Relaxed structures: amorphous SiO2/HfO2 with an oxide layer of 75% Ti and 25% Ra

Each slab has the added oxide between SiO2 below and HfO2 above. Learned potentials melted, quenched and relaxed it. DFT then relaxed only its middle, for up to 12 steps.

A slab (Hf24O110Ra2Si24Ti6), relaxed in r2SCAN:
166
Lattice="10.5 0 0 0 10.5 0 0 0 29" pbc="T T F"
O 7.074 5.351 5.18
O 8.519 3.264 5.25
O 4.987 6.878 5.34
O 9.658 9.838 5.371
O 0.181 1.954 5.519
O 0.359 4.674 5.531
O 10.15 7.222 5.542
O 5.812 2.971 5.618
O 2.232 6.563 5.609
O 7.643 7.976 5.62
O 3.707 4.437 5.654
Si 7.146 3.866 5.848
Si 6.57 6.749 5.83
Si 9.993 3.36 5.942
Si 3.713 6.039 6.002
Si 9.18 8.419 6.047
Si 0.732 6.16 6.111
Si 0.029 0.477 6.17
O 3.584 1.677 6.263
Si 4.358 3.107 6.351
O 1.559 10.446 6.379
Si 2.772 0.63 7.221
O 6.54 6.491 7.418
O 7.267 3.893 7.473
O 9.779 0.637 7.615
O 9.819 3.483 7.553
O 3.912 6.239 7.606
O 0.684 6.24 7.741
O 9.44 8.628 7.666
O 3.672 9.899 7.823
O 4.418 3.445 7.922
O 2.139 1.494 8.449
Si 8.556 4.02 8.428
Si 5.299 6.483 8.43
Si 9.726 9.904 8.691
O 8.817 5.601 8.751
O 5.251 8.003 9.037
Si 10.323 6.151 9.106
Si 4.234 9.258 9.203
Si 4.532 3.872 9.456
O 5.438 5.251 9.495
O 0.621 10.11 9.544
O 8.39 3.066 9.728
O 8.464 9.943 9.694
Si 1.411 1.033 9.827
O 10.35 7.547 9.967
O 2.963 8.629 9.996
O 4.874 10.455 10.085
O 5.002 2.528 10.21
O 3.149 4.264 10.228
O 0.419 5.065 10.172
O 0.259 2.027 10.351
O 2.648 1.052 10.879
Si 4.298 1.233 10.928
Si 9.293 2.423 10.919
Si 8.271 10.024 11.312
Si 2.95 8.095 11.507
O 8.587 1.124 11.629
O 3.033 6.496 11.578
Si 10.463 7.864 11.574
Si 3.123 4.9 11.718
Si 0.115 4.9 11.769
O 6.822 9.503 11.786
O 9.58 3.664 11.953
O 9.399 9.014 11.965
O 1.438 8.4 12.094
O 10.219 6.399 12.289
O 1.62 4.448 12.389
O 6.065 6.951 12.387
O 4.168 8.75 12.362
O 4.671 1.387 12.473
O 4.273 4.456 12.709
Si 5.825 8.537 12.698
Ti 5.838 5.646 13.704
Ti 5.15 2.578 13.835
O 6.452 3.835 13.788
O 6.066 8.874 14.229
Ti 1.381 3.873 14.39
O 10.319 4.476 14.392
O 6.125 1.379 14.833
O 7.196 6.16 14.849
O 4.69 6.432 14.904
O 3.84 3.073 15.01
O 1.137 2.16 15.066
Ra 2.404 7.902 15.151
O 2.2 5.047 15.505
Hf 6.213 7.54 15.908
Ra 8.235 3.678 15.961
Ti 6.171 0.152 16.158
O 1.234 10.153 16.205
O 7.479 9.09 16.347
O 4.82 9.115 16.409
Ti 3.627 4.168 16.511
Ti 1.167 1.373 16.669
O 5.352 4.346 17.04
O 7.458 0.951 17.271
O 5.034 0.984 17.429
O 2.562 2.946 17.469
O 10.422 2.725 17.563
O 6.248 6.737 17.835
O 2.634 8.321 17.82
O 9.881 8.288 17.794
O 10.011 0.385 17.863
O 2.76 5.479 17.944
O 9.911 5.473 17.894
Hf 8.319 9.664 18.079
O 2.491 0.536 18.159
Hf 4.178 9.708 18.232
Hf 1.026 4.39 18.263
Hf 0.973 9.448 18.35
O 6.265 9.578 18.733
O 7.381 3.119 18.877
Hf 6.06 4.644 18.916
Hf 6.299 1.429 19.111
Hf 9.721 6.87 19.345
Hf 9.947 1.72 19.426
O 4.787 3.021 19.404
Hf 2.792 6.91 19.414
Hf 3.032 2.037 19.484
Hf 6.307 7.641 19.647
O 1.161 2.942 19.75
O 1.008 8.009 19.739
O 4.327 8.269 19.694
O 8.224 8.305 19.653
O 8.159 0.609 19.817
O 4.423 0.524 19.927
O 1.018 5.582 19.925
O 4.652 5.747 19.931
O 7.724 5.761 19.852
O 0.79 0.308 19.969
O 2.748 1.619 21.56
O 6.254 1.615 21.559
O 9.751 1.619 21.563
O 2.748 6.87 21.561
O 6.253 6.866 21.557
O 9.754 6.867 21.557
O 6.252 4.338 21.75
O 2.752 4.34 21.756
O 9.752 4.339 21.759
O 2.751 9.591 21.759
O 6.253 9.588 21.753
O 9.751 9.59 21.753
Hf 1 0.205 22.045
Hf 4.502 0.203 22.042
Hf 8.002 0.205 22.044
Hf 1.002 5.455 22.045
Hf 4.502 5.454 22.041
Hf 8.002 5.453 22.04
Hf 2.752 2.867 23.145
Hf 6.252 2.868 23.143
Hf 9.751 2.867 23.149
Hf 2.75 8.118 23.147
Hf 6.252 8.116 23.143
Hf 9.751 8.117 23.143
O 1.001 1.573 23.52
O 4.501 1.571 23.514
O 8.002 1.573 23.519
O 0.999 6.822 23.52
O 4.503 6.82 23.515
O 8.003 6.822 23.513
O 1.002 4.016 23.573
O 4.503 4.013 23.568
O 7.998 4.015 23.57
O 0.999 9.265 23.571
O 4.502 9.262 23.569
O 8 9.264 23.57

A slab (Hf24O110Ra2Si24Ti6), relaxed in r2SCAN:
166
Lattice="10.5 0 0 0 10.5 0 0 0 29" pbc="T T F"
O 1.726 0.815 5.17
O 8.563 4.352 5.223
O 8.873 7.211 5.303
O 9.904 9.843 5.291
O 4.494 1.259 5.369
O 7.326 1.817 5.494
O 9.898 2.016 5.528
O 2.766 3.223 5.551
Si 0.227 0.651 5.832
O 5.592 3.574 5.775
O 6.58 5.995 5.832
Si 2.967 1.622 5.862
Si 8.563 2.838 5.909
Si 8.208 5.837 5.879
Si 5.797 2.002 6.036
O 1.761 5.754 6.056
Si 9.53 8.482 6.118
Si 2.728 4.519 6.505
Si 5.654 4.928 6.64
O 0.451 7.987 6.672
O 4.114 5.325 6.766
Si 1.43 6.865 7.207
O 8.553 8.902 7.332
O 0.432 0.506 7.447
O 8.64 5.703 7.45
O 2.876 1.287 7.456
O 8.455 3.114 7.523
O 5.712 1.647 7.607
O 2.737 7.598 7.837
O 2.188 3.916 7.92
O 6.353 4.644 8.087
Si 7.969 4.474 8.297
Si 1.719 0.686 8.431
O 0.811 6.047 8.459
O 6.681 10.021 8.75
Si 8.082 9.222 8.829
Si 6.179 1.015 9.002
Si 1.423 4.707 9.077
O 2.228 9.795 9.084
Si 2.454 8.225 9.397
O 7.809 7.804 9.536
O 1.469 1.653 9.733
O 9.068 10.191 9.758
O 7.411 1.681 9.857
O 0.175 4.105 9.932
O 8.127 4.289 9.859
O 4.906 1.129 9.97
O 1.115 7.807 10.327
O 3.746 7.824 10.294
O 2.336 4.936 10.433
Si 8.419 0.797 10.809
O 5.565 3.616 10.79
Si 6.984 4.361 11.004
Si 7.614 7.399 11.09
Si 4.903 2.176 11.22
O 6.864 5.959 11.162
Si 1.857 1.861 11.31
Si 0.995 4.502 11.316
O 3.352 2.384 11.511
O 9.308 1.896 11.669
Si 0.278 7.396 11.69
O 9.136 7.518 11.68
O 6.376 8.262 11.728
Ti 4.67 7.695 11.885
O 7.656 10.451 11.944
O 1.593 0.483 12.099
O 1.109 3.11 12.117
O 0.48 5.803 12.102
O 7.577 3.738 12.359
O 5.588 1.51 12.499
O 3.768 8.953 12.83
O 0.919 8.291 12.88
Si 8.676 2.738 12.963
O 4.749 6.187 12.976
Ti 2.121 9.638 13.186
Ti 6.721 0.427 13.476
O 8.091 1.588 13.951
O 9.5 3.739 13.987
O 7.267 6.074 13.976
Si 5.677 5.748 14.247
O 6.643 9.354 14.401
Ti 8.794 5.419 14.735
O 5.496 4.244 14.813
O 9.982 6.737 14.842
O 2.371 10.467 14.767
O 5.352 1.119 15.076
O 5.235 6.726 15.476
O 10.467 9.569 15.485
Ra 0.112 1.675 15.703
Hf 6.213 8.351 16.031
Hf 3.761 0.444 16.111
Hf 5.66 2.774 16.148
Ti 9.94 8.118 16.138
O 3.363 2.509 16.246
O 8.274 5.444 16.447
O 7.608 2.301 16.459
O 4.639 9.26 16.634
Ra 2.75 5.957 16.776
O 8.2 8.598 16.774
O 0.608 7.538 17.497
O 4.904 1.41 17.743
O 1.259 3.696 17.829
O 1.966 0.647 17.856
O 6.44 3.928 17.982
O 6.39 7.493 18.061
Hf 2.924 2.494 18.294
Hf 7.625 5.739 18.346
O 7.283 0.28 18.381
Hf 7.942 2.302 18.368
O 3.88 4.232 18.419
O 9.834 1.781 18.691
Ti 7.977 9.049 18.676
O 8.851 4.196 18.987
O 3.516 6.796 19.036
O 9.683 9.529 19.067
O 8.846 7.121 19.156
Hf 0.707 0.395 19.43
Hf 0.246 3.851 19.497
Hf 0.316 7.555 19.483
O 4.27 9.488 19.546
Hf 5.444 0.494 19.567
Hf 5.025 7.665 19.649
Hf 5.298 3.85 19.689
O 4.155 2.129 19.965
O 0.975 5.689 19.96
O 6.37 5.672 20.039
O 1.486 2.244 20.071
O 6.752 2.29 20.074
O 1.452 9.139 20.113
O 6.799 9.143 20.146
O 0.21 0.462 21.741
O 5.459 0.463 21.747
O 0.212 3.962 21.74
O 5.462 3.962 21.746
O 0.21 7.464 21.742
O 5.46 7.465 21.747
O 2.738 0.464 21.941
O 7.987 0.464 21.944
O 2.741 3.963 21.94
O 7.989 3.964 21.944
O 2.739 7.463 21.941
O 7.987 7.466 21.945
Hf 1.627 2.214 22.224
Hf 6.876 2.215 22.232
Hf 1.628 5.712 22.225
Hf 6.878 5.714 22.23
Hf 1.626 9.213 22.225
Hf 6.874 9.215 22.234
Hf 4.21 0.463 23.331
Hf 9.463 0.463 23.328
Hf 4.213 3.962 23.331
Hf 9.465 3.963 23.328
Hf 4.211 7.462 23.331
Hf 9.463 7.464 23.328
O 0.258 2.214 23.696
O 5.507 2.213 23.704
O 0.259 5.711 23.696
O 5.507 5.713 23.701
O 0.258 9.214 23.699
O 5.506 9.213 23.706
O 3.066 2.214 23.754
O 8.318 2.214 23.757
O 3.067 5.713 23.755
O 8.319 5.716 23.756
O 3.065 9.213 23.753
O 8.318 9.215 23.757

A slab (Hf24O110Ra2Si24Ti6), relaxed in r2SCAN:
166
Lattice="10.5 0 0 0 10.5 0 0 0 29" pbc="T T F"
O 9.453 1.031 5.18
O 2.692 1.472 5.193
O 0.976 9.902 5.172
O 3.265 4.152 5.415
O 4.354 6.725 5.438
O 9.105 8.671 5.379
O 3.424 9.337 5.365
O 8.498 3.562 5.562
Si 9.963 10.041 5.692
O 0.69 3.065 5.811
Si 2.359 10.477 5.787
Si 2.338 2.895 5.943
O 5.934 4.643 5.85
O 8.193 6.123 5.906
Si 9.647 2.476 5.975
Si 4.397 5.188 6.053
Si 4.208 8.184 6.185
Si 7.524 4.675 6.29
Si 8.807 7.499 6.512
O 5.645 8.907 6.464
O 9.979 10.101 7.314
O 2.252 0.192 7.419
O 10.143 7.243 7.375
O 9.347 2.107 7.538
O 2.799 2.696 7.499
O 3.351 7.867 7.538
O 3.961 5.355 7.621
O 7.769 8.031 7.619
Si 6.704 9.219 7.649
O 7.481 0.161 7.666
O 7.533 4.379 7.877
Si 9.003 0.622 8.095
Si 2.952 1.328 8.364
Si 3.072 6.487 8.374
O 1.5 6.109 8.507
O 4.458 0.77 8.628
Si 10.479 6.472 8.758
O 9.725 5.059 8.989
O 5.928 9.176 9.074
Si 8.247 4.448 9.32
O 9.032 0.564 9.685
O 2.288 1.614 9.807
Si 5.296 10.492 9.771
O 8.106 2.969 9.914
O 3.536 6.484 9.935
O 10.302 7.382 10.132
O 6.466 0.916 10.4
Si 7.958 1.492 10.51
O 7.656 5.427 10.466
O 2.616 4.077 10.74
O 4.248 10.057 10.903
Si 2.007 2.611 11.055
Si 2.959 5.603 11.18
O 0.397 2.581 11.294
O 1.553 6.222 11.718
Si 0.135 6.953 11.66
O 8.535 1.438 12.002
O 0.289 0.069 12.148
Si 7.893 5.527 12.086
Si 10.123 1.555 12.301
O 9.489 6.016 12.328
O 4.035 5.696 12.376
Si 4.028 9.558 12.412
O 2.642 2.062 12.453
O 5.223 2.639 12.508
O 2.481 9.11 12.57
O 6.916 6.663 12.659
O 7.719 4.108 12.817
O 5.08 8.448 12.836
O 0.204 8.07 12.927
Si 1.032 9.538 13.128
Si 4.027 1.904 13.282
O 4.28 0.294 13.438
Ti 5.18 6.648 13.417
O 10.265 2.058 13.796
Hf 6.368 3.271 14.016
O 5.906 5.233 14.538
Ti 10.388 6.624 14.633
O 1.081 10.154 14.634
O 7.159 1.582 14.737
O 4.281 2.438 14.81
O 4.268 7.263 14.968
O 8.901 5.73 15.098
O 1.165 5.493 15.153
Ti 0.286 1.517 15.441
O 1.831 2.62 15.473
Ra 5.996 9.745 15.52
O 0.124 7.943 15.741
O 9.228 0.563 15.945
Ti 7.266 5.582 15.875
O 7.027 3.648 16.088
Ti 8.199 2.034 16.215
O 6.928 7.29 16.168
O 9.882 3.011 16.289
Ti 3.349 1.871 16.54
O 3.304 0.072 16.557
Hf 1.099 4.156 16.667
Hf 1.274 9.459 16.677
Hf 3.97 6.785 16.826
O 0.943 0.85 17.277
O 5.433 5.451 17.319
O 2.414 8 17.331
O 4.864 2.222 17.463
O 2.571 5.479 17.636
O 7.444 1.821 17.885
O 2.305 2.942 17.91
O 7.818 5.28 17.945
O 4.978 8.013 18.039
O 0.052 5.174 18.117
Hf 6.149 3.651 18.16
O 7.885 8.689 18.203
Hf 6.744 7.109 18.309
O 0.216 8.806 18.302
Hf 0.99 6.939 18.542
Hf 1.03 1.635 19.247
O 9.871 0.377 19.547
O 9.846 3.035 19.487
O 4.806 4.063 19.513
Hf 3.021 4.682 19.588
Hf 8.994 5.017 19.621
Ra 4.52 10.196 19.62
Hf 8.338 1.637 19.721
Hf 9.106 8.945 19.675
O 9.854 6.928 19.806
O 7.357 3.494 19.985
O 2.183 6.579 20.043
O 2.03 0.193 20.051
O 7.275 6.702 20.147
O 1.872 3.285 20.248
O 7.391 10.373 20.181
O 3.338 1.62 21.785
O 8.588 1.619 21.787
O 3.337 5.114 21.783
O 8.587 5.116 21.788
O 3.336 8.619 21.78
O 8.585 8.617 21.785
O 0.81 1.622 21.981
O 6.06 1.615 21.974
O 0.808 5.118 21.979
O 6.059 5.111 21.98
O 0.808 8.619 21.981
O 6.058 8.613 21.977
Hf 1.927 3.37 22.269
Hf 7.177 3.364 22.268
Hf 1.922 6.867 22.264
Hf 7.173 6.863 22.268
Hf 1.924 10.37 22.267
Hf 7.175 10.365 22.267
Hf 4.592 1.613 23.368
Hf 9.84 1.619 23.372
Hf 4.589 5.111 23.369
Hf 9.84 5.116 23.372
Hf 4.586 8.613 23.366
Hf 9.837 8.617 23.371
O 3.296 3.368 23.744
O 8.546 3.367 23.744
O 3.292 6.869 23.736
O 8.542 6.87 23.743
O 3.294 10.365 23.74
O 8.543 10.367 23.743
O 0.488 3.37 23.797
O 5.739 3.36 23.793
O 0.484 6.866 23.793
O 5.733 6.862 23.792
O 0.485 10.369 23.792
O 5.736 10.364 23.79

A slab (Hf24O110Ra2Si24Ti6), relaxed in r2SCAN:
166
Lattice="10.5 0 0 0 10.5 0 0 0 29" pbc="T T F"
O 9.097 1.572 5.112
O 8.231 4.339 5.2
O 7.171 6.848 5.202
O 8.261 9.441 5.257
O 0.413 10.182 5.501
Si 9.341 0.075 5.763
Si 8.939 3.014 5.904
O 5.529 4.785 5.872
Si 7.1 5.345 5.882
Si 7.196 8.347 5.89
O 5.653 8.899 5.907
O 3.192 10.084 5.853
O 5.599 0.946 6.086
O 2.897 3.779 6.325
O 10.487 3.394 6.415
Si 4.717 10.113 6.473
Si 1.708 10.411 6.485
O 1.726 1.472 6.923
O 7.702 2.66 6.927
Si 4.393 4.19 6.931
Si 1.526 3.075 6.989
Si 6.295 1.896 7.224
O 9.164 0.213 7.381
O 7.541 5.536 7.442
O 7.702 8.119 7.419
O 5.116 2.912 7.626
O 1.435 9.415 7.741
O 4.487 10.1 8.082
O 4.138 5.215 8.163
O 6.744 0.899 8.416
Si 7.386 6.855 8.386
O 1.603 3.578 8.522
Si 8.28 0.438 8.701
O 5.848 6.997 8.884
Si 4.978 5.753 9.437
Si 1.468 9.37 9.358
O 8.183 9.601 9.601
O 8.847 1.616 9.656
O 8.337 6.72 9.665
Si 4.348 9.956 9.71
O 0.846 0.267 9.912
O 2.988 9.086 9.863
O 6.052 4.63 9.971
O 0.623 8.146 9.982
Si 1.92 3.724 10.072
O 5.656 9.277 10.359
O 1.613 5.254 10.497
O 3.481 3.494 10.573
O 4.027 6.311 10.627
O 4.068 0.739 10.695
O 1.014 2.707 10.894
Si 7.162 9.524 10.871
Si 8.422 1.632 11.233
Si 0.747 1.159 11.273
Si 8.32 6.844 11.287
Si 6.742 4.319 11.412
O 7.77 3.079 11.514
Si 2.681 5.98 11.476
O 7.32 0.475 11.604
Si 0.487 7.834 11.576
O 7.634 8.25 11.741
O 9.84 6.714 11.779
O 7.484 5.636 11.933
O 9.795 1.271 12.009
Si 3.957 3.635 12.144
O 1.928 7.241 12.136
O 1.906 0.63 12.248
Si 3.516 0.75 12.258
O 5.514 3.991 12.411
O 0.082 9.153 12.371
O 3.102 4.933 12.682
O 3.785 2.236 12.898
O 4.198 10.139 13.179
Ti 10.442 9.381 14.233
O 5.342 7.824 14.73
O 10.333 7.696 14.836
Ti 4.933 9.563 14.794
O 1.527 9.828 14.827
O 9.206 0.037 14.957
O 6.357 0.123 15.207
O 7.545 5.696 15.225
O 10.358 4.894 15.382
Ra 2.449 7.027 15.393
O 1.258 2.07 15.53
Ra 6.415 3.215 15.477
O 7.926 8.222 15.841
Hf 9.248 6.455 16.047
Ti 7.874 9.956 16.02
Ti 6.287 6.792 16.073
Ti 0.951 3.695 16.192
O 3.752 9.468 16.153
Hf 2.078 0.434 16.441
O 3.837 1.593 16.445
O 5.09 5.475 16.415
O 2.458 4.598 16.591
O 0.387 0.479 17.64
O 5.684 7.819 17.584
O 8.006 3.1 17.745
O 7.843 6.464 17.661
O 0.014 6.702 17.736
O 1.797 8.862 17.696
O 8.162 0.066 17.752
O 0.181 3.313 17.842
O 5.395 3.292 17.915
Hf 3.894 4.797 18.088
O 3.366 6.886 18.05
O 5.449 10.495 18.055
Ti 4.352 1.641 18.196
Hf 9.328 1.711 18.31
Hf 3.949 8.914 18.259
O 2.945 0.375 18.56
O 2.997 2.948 18.754
Hf 9.156 6.728 19.266
Hf 6.326 6.935 19.33
Hf 1.67 7.059 19.265
Hf 6.832 3.425 19.415
Hf 1.216 10.1 19.36
Hf 1.279 3.596 19.524
Hf 6.842 10.313 19.474
O 2.477 5.213 19.566
O 7.825 8.348 19.585
O 5.237 5.173 19.719
O 7.984 1.591 19.819
O 7.763 5.306 19.809
O 0.247 1.644 19.9
O 5.432 1.686 19.914
O 0.007 5.28 19.945
O 0.013 8.435 19.854
O 5.294 8.672 19.926
O 2.671 8.663 19.956
O 1.239 3.393 21.552
O 6.49 3.387 21.558
O 1.239 6.891 21.556
O 6.488 6.891 21.557
O 1.237 10.389 21.551
O 6.489 10.397 21.558
O 9.212 3.392 21.749
O 3.961 10.392 21.747
O 9.21 10.391 21.747
O 3.962 3.39 21.75
O 3.962 6.89 21.751
O 9.21 6.892 21.75
Hf 5.079 1.641 22.043
Hf 10.326 1.642 22.033
Hf 5.076 5.14 22.041
Hf 10.327 5.142 22.039
Hf 5.076 8.643 22.038
Hf 10.327 8.642 22.037
Hf 2.49 3.389 23.139
Hf 7.742 3.39 23.142
Hf 2.491 6.89 23.14
Hf 7.741 6.891 23.141
Hf 2.49 10.39 23.136
Hf 7.742 10.391 23.141
O 1.196 1.642 23.506
O 6.447 1.644 23.521
O 1.196 5.141 23.514
O 6.447 5.142 23.513
O 1.196 8.645 23.511
O 6.446 8.645 23.511
O 3.637 1.639 23.565
O 8.89 1.64 23.562
O 3.637 5.139 23.565
O 8.888 5.141 23.564
O 3.637 8.64 23.562
O 8.888 8.641 23.565

A slab (Hf24O110Ra2Si24Ti6), relaxed in r2SCAN:
166
Lattice="10.5 0 0 0 10.5 0 0 0 29" pbc="T T F"
O 8.244 7.063 5.044
O 8.393 4.509 5.054
O 7.973 9.884 5.128
O 0.347 5.81 5.265
O 7.394 2.097 5.396
O 5.726 4.216 5.529
O 3.001 4.612 5.558
Si 9.213 5.822 5.58
O 9.852 1.128 5.732
Si 7.237 3.66 5.833
Si 8.248 0.815 5.905
Si 8.273 8.459 5.885
O 0.649 3.451 5.976
Si 1.443 4.853 6.068
O 4.195 2.248 6.165
Si 4.308 3.884 6.252
O 9.821 8.393 6.322
Si 0.405 1.994 6.612
O 1.873 1.411 6.863
O 1.326 9.439 7.132
O 9.158 5.789 7.207
Si 3.43 1.327 7.253
O 7.431 8.527 7.301
O 7.485 3.846 7.445
O 3.8 10.243 7.357
O 7.784 0.582 7.458
O 1.698 5.361 7.599
Si 0.031 8.687 7.725
O 4.382 4.26 7.856
O 3.086 7.684 7.919
O 10.147 2.132 8.008
Si 2.68 9.255 7.98
Si 8.338 4.94 8.303
Si 7.905 9.722 8.339
Si 1.965 6.646 8.538
O 0.535 7.417 8.595
O 3.798 1.893 8.725
O 9.495 9.501 8.669
Si 4.503 3.282 9.185
O 9.368 4.212 9.304
Si 9.744 2.659 9.438
O 7.487 5.805 9.396
O 6.091 3.158 9.525
O 2.326 9.584 9.547
O 6.959 9.577 9.605
O 8.437 1.786 9.87
O 2.473 6.118 9.937
Si 7.004 2.249 10.479
O 0.445 2.7 10.526
O 3.836 3.603 10.661
O 6.058 1.052 10.948
Si 7.539 6.456 10.897
O 8.701 7.594 10.856
Si 6.151 9.941 10.946
O 4.676 9.33 10.997
O 3.191 1.16 11.219
O 5.982 6.825 11.237
Ti 2.981 9.901 11.291
Si 2.075 6.298 11.481
O 1.351 7.732 11.729
O 7.466 3.035 11.806
O 0.929 5.167 11.767
Si 3.456 2.586 11.902
Si 0.707 3.578 11.866
Ti 10.036 8.242 11.944
O 9.771 10.001 12.014
O 8.033 5.627 12.248
O 3.474 6.111 12.245
O 7.007 9.55 12.265
Si 4.998 6.598 12.55
O 2.019 2.99 12.596
O 9.982 3.254 12.865
Si 8.45 2.786 13.035
O 2.682 9.822 13.106
O 4.421 2.533 13.187
Ti 8.364 9.908 13.338
O 5.701 5.383 13.392
O 4.946 7.919 13.421
O 9.347 8.196 13.621
O 8.489 1.319 13.693
Si 7.287 5.386 13.681
O 7.808 3.848 14.12
Hf 3.766 8.955 14.633
O 5.149 0.247 14.847
Ti 4.7 2.031 14.949
Ra 0.871 1.364 15.02
O 7.672 6.261 14.953
O 2.575 7.359 15.012
O 7.673 9.327 14.992
O 5.727 3.304 15.715
O 10.45 6.663 15.65
Hf 8.7 7.697 15.921
O 3.338 1.841 16.117
Hf 7.737 3.074 16.142
Ti 1.339 7.959 16.139
O 2.385 9.657 16.089
O 9.71 3.636 16.238
O 5.074 8.605 16.214
Ti 6.431 10.086 16.214
O 7.355 1.175 16.251
O 10.154 9.163 16.455
Hf 10.484 5.219 17.267
O 7.388 9.017 17.541
O 1.052 0.733 17.705
O 1.697 4.312 17.725
O 8.984 6.74 17.759
O 1.337 7.134 17.762
O 5.362 0.109 17.929
Hf 3.04 0.588 17.856
O 7.509 3.812 17.899
Ra 4.791 4.314 18.071
O 6.279 6.673 18.164
Hf 5.009 8.234 18.195
Hf 10.105 10.051 18.268
O 8.702 0.994 18.463
O 3.793 6.735 18.722
O 3.229 9.269 18.825
O 2.978 2.188 19.032
O 9.975 4.454 19.104
Hf 6.934 0.107 19.32
Hf 8.597 2.852 19.312
Hf 7.749 7.359 19.262
Hf 2.226 7.557 19.545
Hf 1.5 3.556 19.552
O 6.703 2.018 19.735
O 0.649 9.044 19.71
O 8.619 9.248 19.714
O 0.115 2.087 19.921
O 5.992 8.782 19.962
O 1.549 5.728 20.219
O 6.898 6.275 20.827
O 9.235 7.184 21
O 8.713 3.294 21.266
O 3.565 3.702 21.367
Hf 9.99 9.232 21.441
O 3.582 0.323 21.526
O 6.196 0.321 21.476
O 8.903 0.425 21.504
O 6.093 3.768 21.485
O 3.632 7.172 21.491
O 0.811 3.795 21.709
Hf 0.141 5.792 21.692
Hf 5.072 2.049 21.862
Hf 5.178 5.582 21.892
O 0.883 0.136 22.034
Hf 10.24 1.993 21.969
O 0.904 7.74 22.239
Hf 4.979 9.262 22.205
Hf 7.754 7.004 22.564
O 5.778 7.531 22.694
Hf 7.665 3.696 22.888
O 9.057 5.428 22.9
Hf 7.532 0.383 23.041
Hf 2.358 3.798 23.012
O 8.493 8.903 23.003
Hf 2.599 7.145 23.149
Hf 2.458 0.519 23.173
O 3.705 2.119 23.403
O 6.426 2.135 23.37
O 3.784 5.41 23.411
O 6.627 5.37 23.39
O 8.901 2.052 23.522
O 1.329 5.554 23.453
O 1.228 2.128 23.575
O 3.159 9.1 23.598
O 5.916 9.939 23.78
